Relaxed point defects in Ti2GeSi3 (Pmmn)

Each is one defect in a periodic cell, named by the atoms that it adds and removes. Nearby atoms may have rearranged, and its site needn't be the most stable one. Unless it was free, the lattice is the bulk crystal's, which may come from another functional.

Al in place of one Ge atom (AlGe15Si48Ti32), relaxed in r2SCAN:
96
Lattice="7.1059 -7.164 0 0 -14.3279 0 0 -28.6558 -13.816" pbc="T T T"
Ti 0.888 -27.76 -11.857
Ti 4.438 -42.088 -11.829
Ti 0.888 -38.503 -11.828
Ti 4.441 -38.506 -11.826
Ti 0.888 -34.924 -11.824
Ti 4.444 -34.924 -11.829
Ti 0.888 -31.345 -11.828
Ti 4.441 -31.342 -11.826
Ge 6.216 -40.299 -11.161
Ge 2.666 -36.714 -11.161
Ge 6.221 -36.714 -11.165
Ge 2.666 -33.135 -11.161
Ge 6.221 -33.135 -11.165
Ge 2.661 -29.55 -11.165
Ge 6.216 -29.55 -11.161
Ge 2.661 -25.971 -11.165
Si 6.218 -38.506 -9.478
Si 2.668 -34.924 -9.475
Si 6.22 -34.924 -9.476
Si 2.664 -31.342 -9.478
Si 6.218 -31.343 -9.478
Si 2.663 -27.76 -9.476
Si 6.215 -27.76 -9.475
Si 2.664 -24.179 -9.478
Ti 4.444 -36.716 -8.889
Ti 0.888 -33.133 -8.891
Ti 4.444 -33.132 -8.889
Ti 0.888 -29.55 -8.892
Ti 4.438 -29.552 -8.889
Ti 0.888 -25.97 -8.892
Ti 4.438 -25.968 -8.889
Ti 0.888 -22.387 -8.891
Si 6.224 -33.133 -6.896
Si 4.441 -31.342 -6.905
Si 2.658 -29.551 -6.896
Si 6.216 -29.551 -6.906
Si 0.888 -27.76 -6.896
Si 4.434 -27.76 -6.903
Si 2.658 -25.97 -6.896
Si 6.216 -25.969 -6.906
Si 0.888 -24.18 -6.905
Si 4.441 -24.178 -6.905
Si 2.666 -22.388 -6.906
Si 6.224 -22.387 -6.896
Si 0.888 -20.596 -6.912
Si 4.448 -20.596 -6.903
Si 2.666 -18.805 -6.906
Si 0.888 -17.012 -6.905
Ti 6.218 -27.76 -4.93
Ti 2.655 -24.18 -4.923
Ti 6.227 -24.177 -4.923
Ti 2.665 -20.596 -4.93
Ti 6.218 -20.596 -4.91
Ti 2.655 -17.013 -4.923
Ti 6.227 -17.016 -4.923
Ti 2.664 -13.432 -4.91
Si 4.441 -25.964 -4.353
Si 0.888 -22.383 -4.356
Si 4.442 -22.393 -4.353
Si 0.888 -18.81 -4.356
Si 4.442 -18.8 -4.353
Si 4.441 -15.229 -4.353
Si 0.888 -15.181 -4.209
Si 0.888 -11.684 -4.209
Ge 4.441 -24.178 -2.661
Ge 0.888 -20.596 -2.664
Ge 4.462 -20.596 -2.672
Ge 0.888 -17.044 -2.654
Ge 4.441 -17.014 -2.661
Ge 4.42 -13.432 -2.672
Ge 0.888 -9.821 -2.654
Al 0.888 -13.432 -2.46
Ti 6.192 -22.433 -2.013
Ti 2.668 -18.817 -2.002
Ti 6.192 -18.759 -2.013
Ti 2.69 -15.269 -2.013
Ti 6.214 -15.212 -2.002
Ti 6.214 -11.653 -2.002
Ti 2.69 -11.595 -2.013
Ti 2.668 -8.048 -2.002
Si 6.227 -20.596 -0.046
Si 4.444 -18.805 -0.008
Si 2.666 -17.02 -0.007
Si 6.217 -17.009 -0.007
Si 0.888 -15.227 -0.036
Si 4.439 -15.224 -0.008
Si 2.656 -13.432 -0.046
Si 6.214 -13.432 -0.004
Si 0.888 -11.638 -0.036
Si 4.439 -11.641 -0.008
Si 6.217 -9.856 -0.007
Si 2.666 -9.845 -0.007
Si 0.888 -8.055 -0.005
Si 4.444 -8.06 -0.008
Si 2.668 -6.268 -0.004
Si 0.888 -4.482 -0.005

Al in place of one Si atom (AlGe16Si47Ti32), relaxed in r2SCAN:
96
Lattice="7.1059 -7.164 0 0 -14.3279 0 0 -28.6558 -13.816" pbc="T T T"
Si 6.219 -45.674 -13.813
Si 0.888 -40.299 -13.813
Si 2.664 -38.51 -13.813
Si 6.219 -38.502 -13.813
Si 0.888 -36.718 -13.814
Si 0.888 -33.13 -13.814
Si 2.664 -31.338 -13.813
Si 0.888 -29.549 -13.813
Ti 4.446 -42.088 -11.825
Ti 0.888 -38.511 -11.813
Ti 4.441 -38.506 -11.817
Ti 0.888 -34.924 -11.822
Ti 4.436 -34.924 -11.825
Ti 0.888 -31.338 -11.813
Ti 4.441 -31.342 -11.817
Ti 0.888 -27.76 -11.817
Ge 6.218 -40.297 -11.169
Ge 2.664 -36.715 -11.169
Ge 2.664 -33.133 -11.169
Ge 6.218 -29.551 -11.169
Ge 6.215 -36.703 -11.144
Ge 6.215 -33.145 -11.144
Ge 2.667 -29.539 -11.144
Ge 2.667 -25.981 -11.144
Si 6.209 -38.515 -9.483
Si 2.665 -34.924 -9.48
Si 2.673 -31.351 -9.483
Si 6.209 -31.333 -9.483
Si 6.217 -27.76 -9.48
Si 2.673 -24.169 -9.483
Si 6.248 -34.924 -9.417
Si 2.635 -27.76 -9.417
Ti 4.437 -36.714 -8.894
Ti 0.888 -33.136 -8.893
Ti 4.437 -33.135 -8.894
Ti 0.888 -29.6 -8.922
Ti 4.445 -29.55 -8.894
Ti 4.445 -25.971 -8.894
Ti 0.888 -25.92 -8.922
Ti 0.888 -22.385 -8.893
Si 6.204 -33.119 -6.906
Si 4.441 -31.342 -6.911
Si 2.678 -29.566 -6.906
Si 6.219 -29.549 -6.908
Al 0.888 -27.76 -6.917
Si 4.442 -27.76 -6.909
Si 2.678 -25.955 -6.906
Si 6.219 -25.972 -6.908
Si 0.888 -24.173 -6.91
Si 4.441 -24.178 -6.911
Si 2.663 -22.385 -6.908
Si 6.204 -22.402 -6.906
Si 0.888 -20.596 -6.912
Si 4.441 -20.596 -6.909
Si 2.663 -18.808 -6.908
Si 0.888 -17.02 -6.91
Ti 6.222 -27.76 -4.925
Ti 2.666 -24.174 -4.925
Ti 6.216 -24.183 -4.925
Ti 2.661 -20.596 -4.925
Ti 6.175 -20.596 -4.896
Ti 2.666 -17.019 -4.925
Ti 6.216 -17.01 -4.925
Ti 2.707 -13.432 -4.896
Si 0.888 -15.205 -4.395
Si 0.888 -11.66 -4.395
Si 4.451 -25.963 -4.336
Si 0.888 -22.387 -4.338
Si 4.432 -22.393 -4.336
Si 0.888 -18.806 -4.338
Si 4.432 -18.799 -4.336
Si 4.451 -15.23 -4.336
Ge 0.888 -20.596 -2.655
Ge 4.438 -20.596 -2.658
Ge 0.888 -17.001 -2.674
Ge 0.888 -13.432 -2.675
Ge 4.445 -13.432 -2.658
Ge 0.888 -9.864 -2.674
Ge 4.441 -24.178 -2.648
Ge 4.441 -17.014 -2.648
Ti 6.218 -22.387 -1.993
Ti 2.66 -18.802 -1.992
Ti 6.218 -18.806 -1.993
Ti 2.664 -15.223 -1.993
Ti 6.223 -15.227 -1.992
Ti 2.664 -11.642 -1.993
Ti 6.223 -11.638 -1.992
Ti 2.66 -8.063 -1.992
Si 4.441 -15.224 0.001
Si 2.666 -13.432 0
Si 6.219 -13.432 -0.001
Si 4.441 -11.641 0.001
Si 4.441 -8.06 0.001
Si 2.663 -6.268 -0.001
Si 6.217 -6.268 0
Si 4.441 -4.477 0.001

Hf in place of one Ti atom (Ge16HfSi48Ti31), relaxed in r2SCAN:
96
Lattice="7.1059 -7.164 0 0 -14.3279 0 0 -28.6558 -13.816" pbc="T T T"
Ti 4.445 -42.088 -11.829
Ti 0.888 -38.516 -11.829
Ti 4.441 -38.506 -11.833
Ti 0.888 -34.924 -11.825
Ti 4.438 -34.924 -11.829
Ti 0.888 -31.332 -11.829
Ti 4.441 -31.342 -11.833
Hf 0.888 -27.76 -11.792
Ge 6.221 -40.293 -11.16
Ge 2.661 -36.72 -11.16
Ge 2.661 -33.129 -11.16
Ge 6.221 -29.556 -11.16
Ge 6.174 -36.744 -11.123
Ge 6.174 -33.104 -11.123
Ge 2.708 -29.58 -11.123
Ge 2.708 -25.94 -11.123
Si 2.663 -34.924 -9.482
Si 6.219 -27.76 -9.482
Si 6.217 -38.516 -9.449
Si 6.202 -34.924 -9.449
Si 2.666 -31.352 -9.449
Si 6.217 -31.333 -9.449
Si 2.681 -27.76 -9.449
Si 2.666 -24.169 -9.449
Ti 4.436 -36.716 -8.878
Ti 0.888 -33.136 -8.885
Ti 4.436 -33.132 -8.878
Ti 0.888 -29.553 -8.88
Ti 4.446 -29.552 -8.878
Ti 0.888 -25.968 -8.88
Ti 4.446 -25.968 -8.878
Ti 0.888 -22.385 -8.885
Si 6.217 -33.133 -6.9
Si 4.441 -31.342 -6.901
Si 2.666 -29.552 -6.9
Si 6.219 -29.551 -6.901
Si 0.888 -27.76 -6.907
Si 4.445 -27.76 -6.904
Si 2.666 -25.969 -6.9
Si 6.219 -25.97 -6.901
Si 0.888 -24.18 -6.906
Si 4.441 -24.178 -6.901
Si 2.663 -22.387 -6.901
Si 6.217 -22.388 -6.9
Si 0.888 -20.596 -6.907
Si 4.437 -20.596 -6.904
Si 2.663 -18.806 -6.901
Si 0.888 -17.013 -6.906
Ti 6.219 -27.76 -4.926
Ti 2.665 -24.178 -4.926
Ti 6.218 -24.178 -4.926
Ti 2.663 -20.596 -4.926
Ti 6.217 -20.596 -4.927
Ti 2.665 -17.014 -4.926
Ti 6.218 -17.014 -4.926
Ti 2.665 -13.432 -4.927
Si 4.442 -25.968 -4.345
Si 0.888 -22.387 -4.346
Si 4.44 -22.388 -4.345
Si 0.888 -18.806 -4.346
Si 4.44 -18.805 -4.345
Si 0.888 -15.223 -4.345
Si 4.442 -15.224 -4.345
Si 0.888 -11.642 -4.345
Ge 4.441 -24.178 -2.66
Ge 0.888 -20.596 -2.659
Ge 4.437 -20.596 -2.664
Ge 0.888 -17.016 -2.664
Ge 4.441 -17.014 -2.66
Ge 0.888 -13.432 -2.66
Ge 4.445 -13.432 -2.664
Ge 0.888 -9.848 -2.664
Ti 6.214 -22.391 -2.013
Ti 2.663 -18.806 -2.001
Ti 6.214 -18.802 -2.013
Ti 2.668 -15.227 -2.013
Ti 6.219 -15.223 -2.001
Ti 2.668 -11.638 -2.013
Ti 6.219 -11.642 -2.001
Ti 2.663 -8.059 -2.001
Si 6.197 -20.596 -0.036
Si 4.439 -18.804 -0.01
Si 2.665 -17.014 -0.009
Si 6.217 -17.015 -0.009
Si 0.888 -15.241 -0.036
Si 4.444 -15.225 -0.01
Si 2.685 -13.432 -0.036
Si 6.22 -13.432 -0.006
Si 0.888 -11.624 -0.036
Si 4.444 -11.64 -0.01
Si 2.665 -9.851 -0.009
Si 6.217 -9.85 -0.009
Si 0.888 -8.06 -0.006
Si 4.439 -8.061 -0.01
Si 2.662 -6.268 -0.006
Si 0.888 -4.477 -0.006

Hf in place of one Ge atom (Ge15HfSi48Ti32), relaxed in r2SCAN:
96
Lattice="7.1059 -7.164 0 0 -14.3279 0 0 -28.6558 -13.816" pbc="T T T"
Si 6.211 -45.647 -13.814
Si 2.672 -38.483 -13.814
Si 6.211 -38.529 -13.814
Si 2.672 -31.365 -13.814
Ti 0.888 -27.76 -11.891
Ti 4.431 -42.088 -11.838
Ti 0.888 -38.498 -11.828
Ti 4.441 -38.506 -11.811
Ti 0.888 -34.924 -11.82
Ti 4.451 -34.924 -11.838
Ti 0.888 -31.35 -11.828
Ti 4.441 -31.342 -11.811
Ge 6.215 -40.303 -11.153
Ge 2.668 -36.709 -11.153
Ge 6.224 -36.715 -11.161
Ge 2.668 -33.139 -11.153
Ge 6.224 -33.134 -11.161
Ge 2.659 -29.551 -11.161
Ge 6.215 -29.545 -11.153
Ge 2.659 -25.97 -11.161
Si 6.217 -38.507 -9.474
Si 2.667 -34.924 -9.462
Si 6.223 -34.924 -9.472
Si 2.665 -31.343 -9.474
Si 6.217 -31.342 -9.474
Si 2.66 -27.76 -9.472
Si 6.215 -27.76 -9.462
Si 2.665 -24.178 -9.474
Ti 4.449 -36.714 -8.894
Ti 0.888 -33.131 -8.896
Ti 4.449 -33.134 -8.894
Ti 4.434 -29.55 -8.894
Ti 0.888 -29.549 -8.898
Ti 0.888 -25.972 -8.898
Ti 4.434 -25.97 -8.894
Ti 0.888 -22.389 -8.896
Si 6.228 -33.132 -6.899
Si 4.441 -31.342 -6.916
Si 2.654 -29.552 -6.899
Si 6.213 -29.551 -6.915
Si 0.888 -27.76 -6.885
Si 4.427 -27.76 -6.91
Si 2.654 -25.968 -6.899
Si 6.213 -25.97 -6.915
Si 0.888 -24.181 -6.913
Si 4.441 -24.178 -6.916
Si 2.669 -22.387 -6.915
Si 6.228 -22.388 -6.899
Si 0.888 -20.596 -6.921
Si 4.455 -20.596 -6.91
Si 2.669 -18.806 -6.915
Si 0.888 -17.012 -6.913
Ti 6.209 -27.76 -4.945
Ti 2.65 -24.171 -4.939
Ti 6.232 -24.185 -4.939
Ti 2.673 -20.596 -4.945
Ti 6.225 -20.596 -4.906
Ti 2.65 -17.021 -4.939
Ti 6.232 -17.007 -4.939
Ti 2.657 -13.432 -4.906
Si 4.425 -25.961 -4.376
Si 0.888 -22.365 -4.4
Si 4.457 -22.396 -4.376
Si 0.888 -18.828 -4.4
Si 4.457 -18.797 -4.376
Si 4.425 -15.232 -4.376
Si 0.888 -15.153 -4.102
Si 0.888 -11.711 -4.102
Ge 4.441 -24.178 -2.706
Ge 0.888 -20.596 -2.689
Ge 4.508 -20.596 -2.698
Ge 0.888 -17.104 -2.69
Ge 4.441 -17.014 -2.706
Ge 4.375 -13.432 -2.698
Ge 0.888 -9.761 -2.69
Hf 0.888 -13.432 -2.053
Ti 6.149 -22.542 -2.037
Ti 2.685 -18.836 -2.007
Ti 6.149 -18.651 -2.037
Ti 2.734 -15.378 -2.037
Ti 6.197 -15.192 -2.007
Ti 6.197 -11.672 -2.007
Ti 2.734 -11.487 -2.037
Ti 2.685 -8.028 -2.007
Si 6.164 -20.596 -0.039
Si 4.442 -18.794 -0.004
Si 4.441 -15.234 -0.004
Si 2.718 -13.432 -0.039
Si 6.216 -13.432 -0.004
Si 0.888 -11.565 -0.036
Si 4.441 -11.631 -0.004
Si 4.442 -8.07 -0.004
Si 0.888 -8.043 -0.008
Si 2.667 -6.268 -0.004
Si 0.888 -4.494 -0.008
Si 0.888 -0.972 -0.036

Hf in place of one Si atom (Ge16HfSi47Ti32), relaxed in r2SCAN:
96
Lattice="7.1059 -7.164 0 0 -14.3279 0 0 -28.6558 -13.816" pbc="T T T"
Si 4.441 -43.879 -13.808
Si 6.215 -42.089 -13.808
Si 4.43 -40.297 -13.811
Si 6.215 -38.505 -13.808
Si 0.888 -36.72 -13.812
Si 4.441 -36.715 -13.808
Si 2.667 -34.925 -13.808
Si 0.888 -33.133 -13.803
Si 4.452 -33.133 -13.811
Si 2.667 -31.341 -13.808
Si 0.888 -29.546 -13.812
Ti 4.435 -42.087 -11.814
Ti 0.888 -38.509 -11.813
Ti 4.435 -38.508 -11.814
Ti 0.888 -34.927 -11.813
Ti 4.447 -34.923 -11.814
Ti 0.888 -31.34 -11.813
Ti 4.447 -31.344 -11.814
Ti 0.888 -27.758 -11.813
Ge 6.216 -40.297 -11.168
Ge 2.665 -36.716 -11.16
Ge 6.217 -36.714 -11.16
Ge 2.667 -33.133 -11.168
Ge 2.665 -29.55 -11.16
Ge 6.217 -29.552 -11.16
Ge 6.225 -33.133 -11.149
Ge 2.657 -25.969 -11.149
Si 6.216 -38.511 -9.481
Si 2.666 -34.919 -9.481
Si 6.224 -34.926 -9.466
Si 2.666 -31.347 -9.481
Si 6.224 -31.341 -9.466
Si 2.659 -27.762 -9.466
Si 6.216 -27.755 -9.481
Si 2.659 -24.177 -9.466
Ti 4.441 -36.715 -8.907
Ti 0.888 -33.133 -8.893
Ti 4.449 -33.133 -8.88
Ti 0.888 -29.56 -8.887
Ti 4.441 -29.551 -8.907
Ti 4.433 -25.969 -8.88
Ti 0.888 -22.378 -8.887
Ti 0.888 -25.969 -8.817
Si 6.139 -33.133 -6.876
Si 4.437 -31.328 -6.911
Si 2.675 -29.576 -6.916
Si 6.208 -29.526 -6.916
Si 0.888 -27.858 -6.882
Si 4.446 -27.775 -6.911
Si 2.743 -25.969 -6.876
Si 6.218 -25.969 -6.907
Si 4.446 -24.164 -6.911
Si 0.888 -24.081 -6.882
Si 2.675 -22.362 -6.916
Si 6.208 -22.413 -6.916
Si 0.888 -20.581 -6.9
Si 4.437 -20.611 -6.911
Si 2.664 -18.805 -6.907
Si 0.888 -17.03 -6.9
Ti 6.203 -27.731 -4.914
Ti 6.203 -24.208 -4.914
Ti 2.75 -24.017 -4.899
Ti 6.132 -20.758 -4.899
Ti 2.68 -20.567 -4.914
Ti 2.68 -17.044 -4.914
Ti 6.132 -16.853 -4.899
Ti 2.75 -13.594 -4.899
Hf 0.888 -11.641 -4.925
Si 4.371 -25.969 -4.29
Si 4.441 -22.387 -4.312
Si 0.888 -22.324 -4.302
Si 0.888 -18.805 -4.333
Si 4.511 -18.805 -4.29
Si 0.888 -15.287 -4.302
Si 4.441 -15.223 -4.312
Ge 0.888 -13.379 -2.824
Ge 0.888 -9.904 -2.824
Ge 4.435 -24.164 -2.625
Ge 0.888 -20.571 -2.626
Ge 4.448 -20.611 -2.625
Ge 0.888 -17.04 -2.626
Ge 4.448 -17 -2.625
Ge 4.435 -13.447 -2.625
Ti 6.236 -22.391 -1.985
Ti 2.673 -18.805 -1.976
Ti 6.217 -18.805 -2.005
Ti 2.646 -15.227 -1.985
Ti 6.236 -15.219 -1.985
Ti 2.665 -11.641 -2.005
Ti 6.21 -11.641 -1.976
Ti 2.646 -8.055 -1.985
Si 6.227 -20.596 -0.004
Si 6.227 -17.015 -0.004
Si 2.656 -13.432 -0.004
Si 0.888 -11.641 -0.017
Si 2.656 -9.851 -0.004

Sc in place of one Ti atom (Ge16ScSi48Ti31), relaxed in r2SCAN:
96
Lattice="7.1059 -7.164 0 0 -14.3279 0 0 -28.6558 -13.816" pbc="T T T"
Ti 4.444 -42.088 -11.828
Ti 0.888 -38.512 -11.828
Ti 4.441 -38.506 -11.825
Ti 0.888 -34.924 -11.826
Ti 4.439 -34.924 -11.828
Ti 0.888 -31.337 -11.828
Ti 4.441 -31.342 -11.825
Sc 0.888 -27.76 -11.767
Ge 6.219 -40.295 -11.156
Ge 2.663 -36.718 -11.156
Ge 2.663 -33.131 -11.156
Ge 6.219 -29.554 -11.156
Ge 6.186 -36.739 -11.134
Ge 6.186 -33.11 -11.134
Ge 2.697 -29.575 -11.134
Ge 2.697 -25.946 -11.134
Si 6.212 -38.511 -9.459
Si 2.662 -34.924 -9.477
Si 6.201 -34.924 -9.469
Si 2.67 -31.347 -9.459
Si 6.212 -31.337 -9.459
Si 2.681 -27.76 -9.469
Si 6.221 -27.76 -9.477
Si 2.67 -24.173 -9.459
Ti 4.432 -36.715 -8.875
Ti 0.888 -33.133 -8.886
Ti 4.432 -33.134 -8.875
Ti 0.888 -29.557 -8.879
Ti 4.45 -29.551 -8.875
Ti 0.888 -25.963 -8.879
Ti 4.45 -25.97 -8.875
Ti 0.888 -22.387 -8.886
Si 6.215 -33.134 -6.901
Si 4.441 -31.342 -6.9
Si 2.667 -29.55 -6.901
Si 6.22 -29.553 -6.9
Si 0.888 -27.76 -6.909
Si 4.446 -27.76 -6.902
Si 2.667 -25.97 -6.901
Si 6.22 -25.968 -6.9
Si 0.888 -24.184 -6.907
Si 4.441 -24.178 -6.9
Si 2.662 -22.389 -6.9
Si 6.215 -22.386 -6.901
Si 0.888 -20.596 -6.906
Si 4.436 -20.596 -6.902
Si 2.662 -18.804 -6.9
Si 0.888 -17.008 -6.907
Ti 6.221 -27.76 -4.924
Ti 2.665 -24.179 -4.923
Ti 6.217 -24.178 -4.923
Ti 2.662 -20.596 -4.924
Ti 6.217 -20.596 -4.924
Ti 2.665 -17.014 -4.923
Ti 6.217 -17.015 -4.923
Ti 2.665 -13.432 -4.924
Si 4.442 -25.969 -4.345
Si 0.888 -22.388 -4.346
Si 4.44 -22.388 -4.345
Si 0.888 -18.805 -4.346
Si 4.44 -18.805 -4.345
Si 0.888 -15.223 -4.344
Si 4.442 -15.224 -4.345
Si 0.888 -11.642 -4.344
Ge 4.441 -24.178 -2.659
Ge 0.888 -20.596 -2.662
Ge 4.438 -20.596 -2.661
Ge 0.888 -17.016 -2.661
Ge 4.441 -17.014 -2.659
Ge 0.888 -13.432 -2.658
Ge 4.444 -13.432 -2.661
Ge 0.888 -9.849 -2.661
Ti 6.214 -22.391 -2.014
Ti 2.663 -18.806 -2.004
Ti 6.214 -18.802 -2.014
Ti 2.668 -15.227 -2.014
Ti 6.219 -15.223 -2.004
Ti 2.668 -11.638 -2.014
Ti 6.219 -11.642 -2.004
Ti 2.663 -8.059 -2.004
Si 6.203 -20.596 -0.03
Si 4.438 -18.805 -0.011
Si 2.665 -17.015 -0.009
Si 6.217 -17.014 -0.009
Si 0.888 -15.235 -0.027
Si 4.444 -15.224 -0.011
Si 2.679 -13.432 -0.03
Si 6.219 -13.432 -0.009
Si 0.888 -11.63 -0.027
Si 4.444 -11.641 -0.011
Si 6.217 -9.851 -0.009
Si 2.665 -9.85 -0.009
Si 0.888 -8.061 -0.008
Si 4.438 -8.06 -0.011
Si 2.663 -6.268 -0.009
Si 0.888 -4.476 -0.008

Sc in place of one Ge atom (Ge15ScSi48Ti32), relaxed in r2SCAN:
96
Lattice="7.1059 -7.164 0 0 -14.3279 0 0 -28.6558 -13.816" pbc="T T T"
Ti 0.888 -27.76 -11.879
Ti 4.433 -42.088 -11.838
Ti 0.888 -38.5 -11.831
Ti 4.441 -38.506 -11.815
Ti 0.888 -34.924 -11.822
Ti 4.449 -34.924 -11.838
Ti 0.888 -31.349 -11.831
Ti 4.441 -31.342 -11.815
Ge 6.215 -40.302 -11.156
Ge 2.667 -36.711 -11.156
Ge 6.222 -36.715 -11.162
Ge 2.667 -33.138 -11.156
Ge 6.222 -33.134 -11.162
Ge 2.66 -29.551 -11.162
Ge 6.215 -29.547 -11.156
Ge 2.66 -25.97 -11.162
Si 6.217 -38.507 -9.476
Si 2.668 -34.924 -9.466
Si 6.222 -34.924 -9.472
Si 2.665 -31.343 -9.476
Si 6.217 -31.342 -9.476
Si 2.66 -27.76 -9.472
Si 6.215 -27.76 -9.466
Si 2.665 -24.178 -9.476
Ti 4.447 -36.715 -8.895
Ti 0.888 -33.131 -8.897
Ti 4.447 -33.134 -8.895
Ti 4.435 -29.551 -8.895
Ti 0.888 -29.549 -8.9
Ti 0.888 -25.972 -8.9
Ti 4.435 -25.97 -8.895
Ti 0.888 -22.39 -8.897
Si 6.229 -33.133 -6.898
Si 4.441 -31.342 -6.912
Si 2.653 -29.552 -6.898
Si 6.213 -29.551 -6.915
Si 0.888 -27.76 -6.888
Si 4.429 -27.76 -6.911
Si 2.653 -25.969 -6.898
Si 6.213 -25.97 -6.915
Si 0.888 -24.184 -6.914
Si 4.441 -24.178 -6.912
Si 2.669 -22.387 -6.915
Si 6.229 -22.388 -6.898
Si 0.888 -20.596 -6.922
Si 4.453 -20.596 -6.911
Si 2.669 -18.806 -6.915
Si 0.888 -17.009 -6.914
Ti 6.211 -27.76 -4.945
Ti 2.646 -24.174 -4.936
Ti 6.236 -24.183 -4.936
Ti 2.672 -20.596 -4.945
Ti 6.219 -20.596 -4.912
Ti 2.646 -17.019 -4.936
Ti 6.236 -17.01 -4.936
Ti 2.663 -13.432 -4.912
Si 4.431 -25.957 -4.369
Si 0.888 -22.367 -4.393
Si 4.451 -22.4 -4.369
Si 0.888 -18.826 -4.393
Si 4.451 -18.793 -4.369
Si 4.431 -15.236 -4.369
Si 0.888 -15.141 -4.108
Si 0.888 -11.723 -4.108
Ge 4.441 -24.178 -2.677
Ge 0.888 -20.596 -2.686
Ge 4.501 -20.596 -2.699
Ge 0.888 -17.087 -2.693
Ge 4.441 -17.014 -2.677
Ge 4.381 -13.432 -2.699
Ge 0.888 -9.778 -2.693
Ti 6.146 -22.528 -2.039
Ti 2.679 -18.835 -2.008
Ti 6.146 -18.665 -2.039
Ti 2.736 -15.364 -2.039
Ti 6.204 -15.194 -2.008
Sc 0.888 -13.432 -2.045
Ti 6.204 -11.671 -2.008
Ti 2.736 -11.501 -2.039
Ti 2.679 -8.03 -2.008
Si 6.173 -20.596 -0.038
Si 4.44 -18.796 -0.007
Si 6.212 -16.996 -0.003
Si 0.888 -15.285 -0.036
Si 4.443 -15.233 -0.007
Si 2.709 -13.432 -0.038
Si 6.218 -13.432 -0.006
Si 0.888 -11.58 -0.036
Si 4.443 -11.632 -0.007
Si 6.212 -9.869 -0.003
Si 2.67 -9.832 -0.003
Si 4.44 -8.069 -0.007
Si 0.888 -8.046 -0.01
Si 2.665 -6.268 -0.006
Si 0.888 -4.491 -0.01
Si 2.67 -2.705 -0.003

Sc in place of one Si atom (Ge16ScSi47Ti32), relaxed in r2SCAN:
96
Lattice="7.1059 -7.164 0 0 -14.3279 0 0 -28.6558 -13.816" pbc="T T T"
Si 4.453 -47.46 -13.81
Si 0.891 -43.87 -13.811
Si 4.444 -43.878 -13.811
Si 6.218 -42.088 -13.808
Si 4.435 -40.296 -13.81
Si 6.218 -38.504 -13.808
Si 0.891 -36.721 -13.811
Si 4.444 -36.714 -13.811
Si 2.67 -34.924 -13.808
Si 0.891 -33.132 -13.802
Si 2.67 -31.34 -13.808
Ti 4.439 -42.086 -11.814
Ti 0.891 -38.507 -11.811
Ti 4.439 -38.505 -11.814
Ti 0.891 -34.925 -11.813
Ti 4.448 -34.922 -11.814
Ti 0.891 -31.338 -11.812
Ti 4.448 -31.342 -11.814
Ti 0.891 -27.757 -11.811
Ge 6.218 -40.296 -11.164
Ge 2.667 -36.714 -11.157
Ge 6.22 -36.713 -11.158
Ge 2.669 -33.132 -11.164
Ge 6.226 -33.132 -11.15
Ge 6.22 -29.551 -11.157
Ge 2.668 -29.549 -11.157
Ge 2.662 -25.968 -11.15
Si 6.219 -38.509 -9.477
Si 2.668 -34.919 -9.477
Si 6.224 -34.924 -9.466
Si 2.668 -31.345 -9.477
Si 6.224 -31.34 -9.466
Si 2.663 -27.76 -9.466
Si 6.219 -27.755 -9.477
Si 2.663 -24.176 -9.466
Ti 4.444 -36.714 -8.901
Ti 0.891 -33.132 -8.89
Ti 4.45 -33.132 -8.878
Ti 0.891 -29.557 -8.883
Ti 4.444 -29.55 -8.901
Ti 4.437 -25.968 -8.878
Ti 0.891 -22.379 -8.883
Ti 0.891 -25.968 -8.835
Si 6.16 -33.132 -6.875
Si 4.438 -31.328 -6.906
Si 2.675 -29.57 -6.909
Si 6.213 -29.53 -6.909
Si 0.891 -27.832 -6.88
Si 4.449 -27.771 -6.906
Si 2.728 -25.968 -6.875
Si 6.222 -25.968 -6.903
Si 4.449 -24.164 -6.906
Si 0.891 -24.103 -6.88
Si 2.675 -22.366 -6.909
Si 6.213 -22.406 -6.909
Si 0.891 -20.583 -6.898
Si 4.438 -20.607 -6.906
Si 2.665 -18.804 -6.903
Si 0.891 -17.025 -6.898
Ti 6.211 -27.731 -4.912
Ti 6.211 -24.205 -4.912
Ti 2.755 -24.027 -4.897
Ti 6.133 -20.744 -4.897
Ti 2.677 -20.567 -4.912
Ti 2.677 -17.041 -4.912
Ti 6.133 -16.864 -4.897
Ti 2.755 -13.58 -4.897
Sc 0.891 -11.64 -4.911
Si 4.38 -25.968 -4.288
Si 4.444 -22.386 -4.338
Si 0.891 -22.338 -4.295
Si 0.891 -18.804 -4.334
Si 4.507 -18.804 -4.287
Si 0.891 -15.27 -4.295
Si 4.444 -15.222 -4.338
Ge 0.891 -13.367 -2.819
Ge 0.891 -9.913 -2.819
Ge 4.442 -24.159 -2.631
Ge 0.891 -20.57 -2.629
Ge 4.445 -20.613 -2.631
Ge 0.891 -17.037 -2.629
Ge 4.445 -16.995 -2.631
Ge 4.442 -13.449 -2.631
Ti 6.244 -22.387 -1.987
Ti 2.675 -18.804 -1.976
Ti 6.214 -18.804 -1.998
Ti 2.643 -15.223 -1.987
Ti 6.244 -15.22 -1.987
Ti 2.674 -11.64 -1.998
Ti 6.212 -11.64 -1.976
Ti 2.643 -8.056 -1.987
Si 6.23 -20.594 -0.005
Si 6.23 -17.014 -0.005
Si 2.658 -13.43 -0.005
Si 0.891 -11.64 -0.014
Si 2.658 -9.85 -0.005
